Relaxed point defects in Zn8GaGe7N16 (P1)

Each is one defect in a periodic cell, named by the atoms that it adds and removes. Nearby atoms may have rearranged, and its site needn't be the most stable one. Unless it was free, the lattice is the bulk crystal's, which may come from another functional.

One N vacancy (Ga2Ge14N31Zn16), relaxed in r2SCAN:
63
Lattice="7.5392 -6.4107 0.0026 -0.3654 6.411 7.5309 -0.3669 -6.4121 7.5317" pbc="T T T"
N 1.789 -2.303 1.115
Ge 5.865 -4.02 1.6
N 4.793 -5.526 1.856
Ge 1.499 -0.807 2.196
N 7.36 -7.319 3.002
N 7.106 -3.913 2.991
Ge 3.893 -5.605 3.497
Zn 3.929 -2.418 3.466
N 2.84 -0.729 3.491
N 2.831 -4.092 3.733
Ge 7.06 -8.821 4.056
Zn 7.03 -5.623 4.1
N 5.392 -8.722 4.89
N 5.137 -5.713 4.878
N 5.382 -2.307 4.867
Zn 1.954 -0.774 5.326
Ge 1.933 -4.018 5.362
N 0.846 -2.51 5.367
Ge 1.884 2.38 5.355
N 0.855 -5.499 5.548
N 0.857 0.884 5.562
Ge 5.075 -7.217 5.967
Zn 5.059 -4.008 5.984
Ge 5.07 -0.818 5.953
N 3.389 -7.314 6.758
N 3.158 -3.916 6.76
N 3.395 -0.91 6.758
N 3.146 2.495 6.761
Ga 0.079 -5.783 7.223
Zn 0.125 -2.164 7.17
Zn -0.062 3.983 7.232
N 6.358 -7.158 7.274
N 6.348 -0.725 7.273
Ga -0.061 0.83 7.255
N 6.354 -4.052 7.509
Ge 3.085 -8.81 7.827
Ge 3.113 -2.409 7.832
Zn 3.09 -5.611 7.864
Zn 3.053 0.783 7.865
N 1.236 -5.7 8.693
N 1.427 -2.308 8.651
N 1.228 0.709 8.679
N 4.422 -8.918 9.132
Zn 5.539 -7.207 9.099
Ge 5.501 -3.995 9.124
Zn 5.53 -0.806 9.108
N 4.406 -2.495 9.162
N 4.437 -5.514 9.39
Zn 1.097 -4.007 9.738
Ge 1.134 -0.778 9.722
Zn 1.094 2.393 9.731
N 6.995 -7.313 10.528
N 6.741 -3.91 10.521
Ge 3.524 -5.618 10.996
Zn 3.546 -2.397 10.975
N 2.463 -0.712 11.035
N 2.471 -4.097 11.277
Ge 6.689 -8.801 11.595
Zn 6.662 -5.61 11.606
N 4.771 -5.715 12.405
N 0.47 -2.498 12.907
Zn 1.581 -0.808 12.858
Zn 4.496 -3.984 13.303
